Relaxed structures: Fm-3m KH(110) on I-42d CuInS2(110)

2 cells of KH(110) on 1 of CuInS2(110), with [1-12] along [1-11]; the film is strained by −1.3% and −2.2% in the plane and +1.4% along its normal. The learned potential PET-MAD placed the film on the substrate, for up to three pairs of terminations. DFT then relaxed up to 6 Å on each side of the interface, with the rest of the substrate held and the rest of the film rigid, and the same atoms of each slab alone.

The interface (12 Cu, 20 H, 12 In, 20 K and 24 S atoms), relaxed in r2SCAN+rVV10:
88
Lattice="6.7768 0 0 -2.3177 6.3681 0 0 0 56" pbc="T T F"
S 1.046 3.769 7.396
S 5.702 0.843 7.52
In 1.35 5.997 8.128
Cu -0.854 2.984 8.196
Cu 2.058 3.312 9.378
In 0.067 0.03 9.545
S 4.342 3.916 9.465
S 2.329 0.976 9.685
S 1.138 4.064 11.371
In 5.593 3.179 11.48
Cu 1.089 6.367 11.48
S 5.591 0.704 11.605
S 2.187 0.704 13.317
Cu 0 0 13.43
In 2.23 3.184 13.43
S 4.546 4.072 13.542
S 5.705 0.888 15.26
In 3.388 0 15.373
Cu -1.159 3.184 15.373
S 1.028 3.888 15.486
S 4.416 3.888 17.204
In 0 0 17.317
Cu 2.23 3.184 17.317
S 2.316 0.888 17.429
S 1.157 4.072 19.147
Cu 3.388 0 19.26
In -1.159 3.184 19.26
S 5.575 0.704 19.373
S 2.187 0.704 21.091
Cu 0 0 21.203
In 2.23 3.184 21.203
S 4.546 4.072 21.316
S 5.705 0.888 23.034
In 3.388 0 23.147
Cu -1.159 3.184 23.147
S 1.028 3.888 23.26
S 4.386 3.901 24.929
In 0.001 0.014 25.12
Cu 2.209 3.185 25.096
S 2.323 0.901 25.195
In 5.605 3.156 26.936
S 1.108 4.142 26.872
Cu 3.41 0.086 27.044
S 5.619 0.696 27.234
In 2.18 3.13 28.819
S 2.25 0.718 28.886
S 4.485 4.066 28.927
Cu 0.048 0.045 29.117
H 1.72 3.583 30.531
H 6.53 0.161 30.709
K 4.522 1.557 30.724
K -0.278 4.973 30.972
K 1.066 1.661 32.469
K 3.269 4.815 32.518
H 3.336 0.079 32.749
H 5.531 3.22 32.723
H 6.74 0.037 34.53
H 2.168 3.233 34.527
K 4.462 1.634 34.638
K -0.096 4.82 34.666
H 3.344 0.041 36.605
K 1.07 1.634 36.605
H 5.573 3.225 36.605
K 3.3 4.817 36.605
H 6.732 0.041 38.621
K 4.459 1.634 38.621
H 2.185 3.225 38.621
K -0.089 4.817 38.621
H 3.344 0.041 40.636
K 1.07 1.634 40.636
H 5.573 3.225 40.636
K 3.3 4.817 40.636
H 6.732 0.041 42.652
K 4.459 1.634 42.652
H 2.185 3.225 42.652
K -0.089 4.817 42.652
H 3.339 0.045 44.618
H 5.568 3.229 44.618
K 1.057 1.633 44.667
K 3.286 4.817 44.667
H 6.727 0.037 46.748
K 4.468 1.643 46.663
H 2.179 3.222 46.748
K -0.079 4.827 46.663
H 3.349 0.055 48.529
H 5.579 3.239 48.529
K 1.069 1.632 48.658
K 3.299 4.816 48.658

The strained slab of Fm-3m KH(110) alone (20 H and 20 K atoms), relaxed in r2SCAN+rVV10:
40
Lattice="6.7768 0 0 -2.3177 6.3681 0 0 0 32" pbc="T T F"
K 4.466 1.628 7.02
K -0.092 4.819 7.019
H 6.737 0.044 7.077
H 2.19 3.228 7.071
H 3.349 0.039 8.903
K 1.079 1.635 8.948
H 5.579 3.223 8.903
K 3.305 4.815 8.948
H 6.741 0.038 10.98
K 4.468 1.629 10.961
H 2.194 3.222 10.981
K -0.081 4.814 10.962
H 3.354 0.036 12.957
K 1.081 1.628 12.957
H 5.584 3.22 12.957
K 3.31 4.812 12.957
H 6.743 0.036 14.973
K 4.469 1.628 14.973
H 2.196 3.22 14.973
K -0.078 4.812 14.973
H 3.354 0.036 16.988
K 1.081 1.628 16.988
H 5.584 3.22 16.988
K 3.31 4.812 16.988
H 6.743 0.036 19.003
K 4.469 1.628 19.003
H 2.196 3.22 19.003
K -0.078 4.812 19.003
H 3.349 0.039 20.969
K 1.067 1.627 21.018
H 5.579 3.223 20.969
K 3.297 4.811 21.018
K 4.479 1.637 23.014
K -0.069 4.821 23.014
H 6.737 0.032 23.1
H 2.19 3.216 23.1
H 3.36 0.049 24.881
H 5.589 3.233 24.881
K 1.08 1.626 25.01
K 3.31 4.81 25.01
